Relaxed surfaces of CsN12W9 (P-62m)

Miller indices refer to the conventional cell with roughly a = 5.0 Å, c = 13.3 Å. A slab's termination, or an adsorbate's site, needn't be the most stable one. Unless it was free, the lattice is the bulk crystal's, which may come from another functional.

A (0001) slab (2 Cs, 24 N and 18 W atoms), relaxed in r2SCAN:
44
Lattice="4.999 0 0 0 8.6586 0 0 0 29.6497" pbc="T T F"
Cs 4.991 0 8.482
N 1.669 0 10.813
N 4.167 1.438 10.814
N 1.663 2.88 10.812
N 4.163 4.329 10.812
N 1.663 5.779 10.812
N 4.167 7.221 10.814
W 3.33 2.887 11.937
W 0.833 4.329 11.927
W 3.33 5.771 11.937
W 3.331 0 11.975
W 0.835 1.445 11.969
W 0.835 7.214 11.969
N 1.666 0 13.447
N 4.165 1.447 13.447
N 1.666 2.891 13.45
N 4.166 4.329 13.449
N 1.666 5.768 13.45
N 4.165 7.211 13.447
W 3.332 0 14.829
W 0.833 1.443 14.829
W 3.332 2.887 14.821
W 0.833 4.329 14.82
W 3.332 5.772 14.821
W 0.833 7.216 14.829
N 1.666 0 16.201
N 4.166 1.439 16.2
N 1.666 2.882 16.203
N 4.165 4.329 16.202
N 1.666 5.777 16.203
N 4.166 7.22 16.2
W 3.332 0 17.722
W 0.831 1.442 17.712
W 3.335 2.884 17.681
W 0.831 4.329 17.675
W 3.335 5.774 17.681
W 0.831 7.217 17.712
N 1.664 0 18.838
N 4.163 1.449 18.837
N 1.668 2.891 18.835
N 4.169 4.329 18.837
N 1.668 5.767 18.835
N 4.163 7.209 18.837
Cs 2.492 4.329 21.168

A (11-22) slab (5 Cs, 60 N and 45 W atoms), relaxed in r2SCAN with the first 41 atoms held:
110
Lattice="8.6586 0 0 0 14.1801 0 0 0 27.9304" pbc="T T F"
N 0 5.147 11.793
N 2.887 5.147 11.794
N 5.772 5.147 11.794
W 0 0.585 11.855
W 2.886 0.585 11.856
W 5.773 0.585 11.856
Cs 0 10.655 12.089
N 1.443 13.404 12.234
N 4.329 13.404 12.234
N 7.215 13.404 12.234
N 0 7.613 12.723
N 2.886 7.613 12.723
N 5.773 7.613 12.723
W 0 3.272 12.868
W 2.886 3.272 12.868
W 5.772 3.272 12.868
N 1.443 1.69 13.163
N 4.329 1.69 13.162
N 7.216 1.69 13.163
W 0 5.958 13.88
W 2.886 5.958 13.881
W 5.773 5.958 13.881
N 1.443 4.265 14.133
N 4.329 4.266 14.133
N 7.216 4.265 14.133
W 1.444 13.884 14.195
W 4.329 13.884 14.195
W 7.215 13.884 14.195
Cs 4.329 9.774 14.428
N 0 12.523 14.573
N 2.886 12.523 14.573
N 5.773 12.523 14.573
N 1.443 6.732 15.062
N 4.329 6.732 15.062
N 7.215 6.732 15.062
W 1.443 2.39 15.207
W 4.329 2.39 15.208
W 7.216 2.39 15.207
N 0 0.809 15.501
N 2.887 0.809 15.502
N 5.772 0.809 15.502
W 0 4.857 8.329
W 2.884 4.856 8.33
W 5.774 4.856 8.33
N 1.44 3.395 8.596
N 4.329 3.395 8.593
N 7.218 3.395 8.596
W 0 7.481 9.185
W 2.885 7.476 9.186
W 5.773 7.476 9.186
N 1.44 5.944 9.461
N 4.329 5.942 9.462
N 7.218 5.944 9.461
W 1.44 1.54 9.619
W 4.329 1.546 9.615
W 7.219 1.54 9.619
N 0 0.202 9.805
N 2.893 0.193 9.799
N 5.765 0.193 9.799
Cs 4.329 11.608 9.869
N 1.445 8.404 10.211
N 4.329 8.4 10.21
N 7.214 8.404 10.211
W 1.443 4.155 10.553
W 4.329 4.154 10.552
W 7.215 4.155 10.553
N 0 2.564 10.862
N 2.885 2.564 10.862
N 5.773 2.564 10.862
W 1.443 6.838 11.536
W 4.329 6.837 11.535
W 7.216 6.838 11.536
W 4.329 5.037 16.212
W 1.444 5.067 16.203
W 7.214 5.067 16.203
N 0 3.351 16.385
N 2.872 3.396 16.432
N 5.787 3.396 16.432
W 0 13.083 16.508
W 2.897 13.078 16.535
W 5.762 13.078 16.535
Cs 0 8.883 16.817
N 1.502 11.663 16.998
N 7.157 11.663 16.998
N 4.329 11.731 17.229
N 0 5.762 17.47
N 2.872 5.807 17.457
N 5.787 5.807 17.457
W 0 1.563 17.58
W 2.875 1.557 17.565
W 5.783 1.557 17.565
N 1.427 14.129 17.805
N 7.231 14.129 17.805
N 4.329 0.036 17.852
N 1.453 2.501 18.628
N 4.329 2.53 18.603
N 7.206 2.501 18.628
W 2.906 4.242 18.644
W 5.752 4.242 18.644
W 0 4.394 18.828
W 1.334 12.262 18.819
W 7.324 12.262 18.819
W 4.329 12.571 19.009
Cs 4.329 7.816 19.391
N 0 11.083 19.398
N 4.329 4.886 19.722
N 1.477 4.937 19.767
N 7.182 4.937 19.767
N 2.823 12.24 20.012
N 5.835 12.24 20.012

A (11-23) slab (5 Cs, 60 N and 45 W atoms), relaxed in r2SCAN with the first 38 atoms held:
110
Lattice="8.6586 0 0 4.3293 15.2418 0 0 0 26.7868" pbc="T T F"
Cs 4.329 10.323 11.503
N 4.329 7.219 11.663
N 7.215 7.219 11.663
N 10.102 7.219 11.663
W 4.329 14.42 11.903
W 7.215 14.42 11.904
W 10.102 14.42 11.904
N 5.773 13.017 12.068
N 8.659 13.017 12.068
N 11.545 13.017 12.068
N 2.887 3.695 12.543
N 5.772 3.695 12.543
N 8.659 3.695 12.542
W 4.329 5.407 12.552
W 7.215 5.406 12.553
W 10.102 5.406 12.553
W 2.886 1.677 13.316
W 5.772 1.677 13.316
W 8.659 1.677 13.317
N 1.443 0.069 13.365
N 4.329 0.07 13.364
N 7.216 0.069 13.365
Cs 8.659 9.093 13.679
N 2.886 5.99 13.839
N 5.773 5.99 13.839
N 8.659 5.99 13.839
W 5.773 13.19 14.08
W 8.659 13.19 14.08
W 11.544 13.19 14.08
N 4.329 11.787 14.245
N 7.215 11.787 14.244
N 10.102 11.787 14.244
N 1.443 2.465 14.719
N 4.329 2.466 14.718
N 7.216 2.465 14.719
W 2.886 4.177 14.729
W 5.773 4.177 14.729
W 8.659 4.177 14.728
N 8.659 8.365 7.285
W 7.25 7.45 8.162
W 10.067 7.45 8.162
N 2.903 5.961 8.292
N 5.756 5.961 8.292
W 4.329 7.471 8.313
N 8.659 5.968 8.369
N 1.432 2.527 9.11
N 4.329 2.524 9.094
N 7.227 2.527 9.11
W 2.89 4.033 9.079
W 5.769 4.033 9.079
W 8.659 4.023 9.086
N 2.778 8.362 9.176
N 5.881 8.362 9.176
Cs 8.659 11.568 9.405
W 1.435 0.492 9.828
W 4.329 0.499 9.821
W 7.224 0.492 9.828
N 4.329 14.373 9.831
N 7.223 14.373 9.806
N 10.094 14.373 9.806
N 1.446 4.896 10.429
N 4.329 4.882 10.426
N 7.213 4.896 10.429
W 8.659 6.541 10.39
W 2.866 6.552 10.399
W 5.793 6.552 10.399
N 2.885 1.293 11.214
N 5.773 1.293 11.214
N 8.659 1.294 11.216
W 1.446 2.923 11.154
W 4.329 2.917 11.154
W 7.212 2.923 11.154
W 1.442 0.456 15.477
W 4.329 0.473 15.489
W 7.216 0.456 15.477
N 4.329 14.092 15.504
N 7.214 14.107 15.502
N 10.103 14.107 15.502
Cs 4.329 7.864 15.84
N 1.45 4.705 16.088
N 4.329 4.715 16.087
N 7.209 4.705 16.088
W 4.329 12.026 16.236
W 7.226 12.048 16.266
W 10.091 12.048 16.266
N 5.846 10.543 16.522
N 11.471 10.543 16.522
N 2.874 1.18 16.823
N 5.784 1.18 16.823
N 8.659 1.162 16.826
N 8.659 10.616 16.798
W 1.44 2.994 17.046
W 7.219 2.994 17.046
W 4.329 3.094 17.131
W 4.329 14.476 17.566
W 7.197 14.503 17.563
W 10.12 14.503 17.563
N 5.742 12.868 17.699
N 11.575 12.868 17.699
N 8.659 13.006 17.808
N 2.866 3.49 18.198
N 5.792 3.49 18.198
N 8.659 3.455 18.177
Cs 8.659 6.475 18.206
W 5.666 10.861 18.397
W 11.651 10.861 18.397
W 8.659 11.195 18.665
N 4.329 9.624 18.827
N 7.15 10.691 19.585
N 10.167 10.691 19.585

A (11-21) slab (5 Cs, 60 N and 45 W atoms), relaxed in r2SCAN with the first 37 atoms held:
110
Lattice="8.6586 0 0 4.3293 13.503 0 0 0 28.2989" pbc="T T F"
N 2.887 6.639 12.252
N 5.772 6.639 12.252
N 8.659 6.639 12.251
N 5.773 9.229 12.74
N 8.659 9.228 12.74
N 11.545 9.229 12.74
W 2.886 2.157 13.104
W 5.773 2.157 13.104
W 8.659 2.157 13.103
W 2.886 4.978 13.635
W 5.772 4.978 13.635
W 8.659 4.978 13.635
N 1.443 0.882 13.711
N 4.329 0.882 13.711
N 7.215 0.882 13.711
Cs 4.329 11.652 14.044
N 1.443 3.471 14.199
N 4.329 3.472 14.198
N 7.216 3.471 14.199
W 2.886 7.799 14.166
W 5.773 7.799 14.166
W 8.659 7.799 14.165
N 4.329 6.176 14.708
N 7.216 6.176 14.708
N 10.101 6.176 14.708
N 4.329 8.766 15.196
N 7.215 8.766 15.196
N 10.102 8.766 15.196
W 1.444 1.694 15.56
W 4.329 1.694 15.559
W 7.215 1.694 15.56
W 4.329 4.515 16.091
W 7.216 4.515 16.091
W 10.101 4.515 16.091
N 2.886 0.419 16.167
N 5.773 0.419 16.167
N 8.659 0.419 16.167
N 4.329 2.945 6.895
N 1.472 2.307 7.422
N 7.187 2.307 7.422
W 2.958 3.192 8.102
W 5.7 3.192 8.102
W 8.659 3.088 8.202
W 8.659 5.766 8.848
W 2.867 5.806 8.855
W 5.792 5.806 8.855
Cs 4.329 12.658 9.005
W 8.659 8.542 9.291
W 2.875 8.551 9.296
W 5.783 8.551 9.296
N 1.448 4.364 9.411
N 4.329 4.411 9.387
N 7.211 4.364 9.411
N 4.329 7.073 9.766
N 7.231 7.07 9.786
N 10.086 7.07 9.786
N 4.329 9.631 10.148
N 7.216 9.619 10.169
N 10.101 9.619 10.169
W 4.329 2.678 10.613
W 1.452 2.632 10.697
W 7.206 2.632 10.697
N 2.885 1.373 11.187
N 5.773 1.373 11.187
N 8.659 1.357 11.204
W 4.329 5.467 11.185
W 7.215 5.455 11.195
W 10.102 5.455 11.195
W 4.329 8.281 11.701
W 7.219 8.269 11.703
W 10.099 8.269 11.703
Cs 8.659 12.082 11.72
N 2.901 3.933 11.754
N 5.757 3.933 11.754
N 8.659 3.939 11.764
N 2.886 3.029 16.618
N 5.772 3.029 16.618
N 8.659 3.022 16.613
W 4.329 7.284 16.641
W 7.22 7.373 16.601
W 10.097 7.373 16.601
Cs 8.659 11.204 16.705
N 8.659 5.668 16.998
N 2.886 5.722 17.087
N 5.773 5.722 17.087
N 2.812 8.218 17.79
N 5.847 8.218 17.79
N 8.659 8.044 17.896
W 8.659 1.326 18.049
W 2.856 1.174 18.071
W 5.802 1.174 18.071
N 4.329 0.07 18.543
W 2.886 4.085 18.519
W 5.772 4.085 18.519
W 8.659 4.175 18.501
N 1.436 0.122 18.641
N 7.222 0.122 18.641
N 1.414 2.74 18.946
N 7.244 2.74 18.946
N 4.329 2.701 18.965
W 2.937 6.937 19.262
W 5.722 6.937 19.262
Cs 4.329 10.855 19.326
N 4.329 5.256 19.402
N 7.209 5.362 19.396
N 10.108 5.362 19.396
W 8.659 7.13 19.574
N 7.135 7.861 20.249
N 10.182 7.861 20.249
N 4.329 7.671 20.288

A (11-20) slab (5 Cs, 60 N and 45 W atoms), relaxed in r2SCAN with the first 32 atoms held:
110
Lattice="8.6586 0 0 0 13.2697 0 0 0 28.0451" pbc="T T F"
Cs 4.329 0 12.357
W 0 3.764 13.189
W 2.886 3.764 13.19
W 5.773 3.764 13.19
W 0 6.635 13.19
W 2.886 6.635 13.19
W 5.772 6.635 13.19
W 0 9.506 13.189
W 2.886 9.506 13.19
W 5.773 9.506 13.19
N 1.443 2.623 14.023
N 4.329 2.623 14.023
N 7.215 2.623 14.023
N 1.443 5.259 14.023
N 4.329 5.259 14.022
N 7.216 5.259 14.023
N 1.443 8.011 14.023
N 4.329 8.011 14.022
N 7.216 8.011 14.023
N 1.443 10.646 14.023
N 4.329 10.646 14.023
N 7.215 10.646 14.023
Cs 0 0 14.856
W 1.444 3.764 15.69
W 4.329 3.764 15.689
W 7.215 3.764 15.69
W 1.443 6.635 15.689
W 4.329 6.635 15.69
W 7.216 6.635 15.689
W 1.444 9.506 15.69
W 4.329 9.506 15.689
W 7.215 9.506 15.69
N 4.329 3.109 7.225
N 4.329 10.161 7.225
W 2.913 3.844 8.216
W 5.746 3.844 8.216
W 2.913 9.425 8.216
W 5.746 9.425 8.216
W 0 3.923 8.261
W 2.86 6.635 8.347
W 5.799 6.635 8.347
W 0 9.347 8.261
W 0 6.635 8.392
N 1.472 2.707 8.906
N 7.187 2.707 8.906
N 1.472 10.562 8.906
N 7.187 10.562 8.906
N 4.329 5.249 9.059
N 1.43 5.271 9.097
N 7.229 5.271 9.097
N 1.43 7.998 9.097
N 4.329 8.021 9.059
N 7.229 7.998 9.097
Cs 0 0 9.747
W 1.456 3.757 10.674
W 4.329 3.802 10.718
W 7.202 3.757 10.674
W 1.433 6.635 10.728
W 4.329 6.635 10.689
W 7.225 6.635 10.728
W 1.456 9.512 10.674
W 4.329 9.467 10.718
W 7.202 9.512 10.674
N 0 2.616 11.487
N 2.926 2.63 11.481
N 5.733 2.63 11.481
N 2.891 5.258 11.538
N 5.767 5.258 11.538
N 2.891 8.012 11.538
N 5.767 8.012 11.538
N 2.926 10.64 11.481
N 5.733 10.64 11.481
N 0 10.654 11.487
N 0 5.245 11.557
N 0 8.025 11.557
N 2.885 5.314 16.431
N 5.774 5.314 16.431
N 2.885 7.956 16.431
N 5.774 7.956 16.431
N 0 5.23 16.474
N 0 8.04 16.474
N 0 2.638 16.576
N 0 10.632 16.576
N 2.951 2.724 16.696
N 5.708 2.724 16.696
N 2.951 10.545 16.696
N 5.708 10.545 16.696
Cs 4.329 0 17.465
W 2.908 6.635 18.137
W 5.751 6.635 18.137
W 0 3.833 18.197
W 0 6.635 18.191
W 0 9.437 18.197
W 2.832 3.589 18.44
W 5.827 3.589 18.44
W 2.832 9.681 18.44
W 5.827 9.681 18.44
N 1.455 5.309 18.812
N 4.329 5.33 18.812
N 7.204 5.309 18.812
N 4.329 7.939 18.812
N 1.455 7.961 18.812
N 7.204 7.961 18.812
N 1.409 2.701 19.106
N 7.25 2.701 19.106
N 1.409 10.569 19.106
N 7.25 10.569 19.106
N 4.329 2.682 19.165
N 4.329 10.588 19.165
Cs 0 0 19.831

A (10-11) slab (3 Cs, 36 N and 27 W atoms), relaxed in r2SCAN with the first 22 atoms held:
66
Lattice="4.999 0 0 2.4995 13.958 0 0 0 28.319" pbc="T T F"
W 5.832 7.694 12.306
N 1.667 3.209 12.36
N 4.166 8.778 12.66
W 3.333 4.517 12.787
N 4.166 0.256 12.915
N 1.667 5.825 13.214
W 0.834 1.341 13.268
Cs 2.5 11.272 13.473
N 4.166 2.761 13.733
W 3.333 7.246 13.678
N 1.666 8.331 14.032
W 0.833 4.07 14.159
N 4.166 13.766 14.287
W 3.332 0.893 14.641
N 4.166 5.378 14.586
W 5.833 6.799 15.049
N 1.666 2.314 15.104
N 4.166 7.883 15.403
W 3.333 3.622 15.531
N 6.665 13.319 15.659
W 0.834 0.445 16.013
N 1.666 4.93 15.958
N 6.513 9.571 8.098
W 3.141 8.71 8.249
N 4.172 4.416 8.44
N 1.751 1.723 8.719
W 5.667 5.625 8.842
N 4.096 7.124 9.131
W 3.24 2.68 9.189
W 5.821 8.413 9.502
N 4.051 9.606 9.587
Cs 5.566 12.387 9.705
N 1.707 4.123 9.765
N 4.233 1.252 9.982
W 3.313 5.398 10.044
W 0.918 2.184 10.459
N 1.652 6.668 10.513
W 3.316 8.058 10.936
N 4.189 3.648 11.052
N 6.62 9.206 11.168
N 1.697 0.732 11.485
W 5.864 4.941 11.452
W 3.375 1.815 11.902
N 4.175 6.284 11.886
N 4.177 1.857 16.432
W 3.373 6.328 16.419
N 1.69 7.404 16.838
W 0.866 3.198 16.865
N 4.123 12.906 17.146
N 4.189 4.492 17.264
W 3.321 0.086 17.381
N 1.66 1.472 17.804
Cs 4.815 9.932 17.784
W 5.914 5.955 17.862
W 3.318 2.746 18.273
N 4.224 6.888 18.333
N 1.711 4.016 18.549
N 6.558 12.499 18.734
W 3.33 13.688 18.811
W 3.237 5.467 19.135
N 4.107 1.023 19.189
W 0.672 2.52 19.478
N 1.731 6.389 19.605
N 4.175 3.727 19.876
W 5.655 13.396 20.073
N 4.029 12.548 20.219
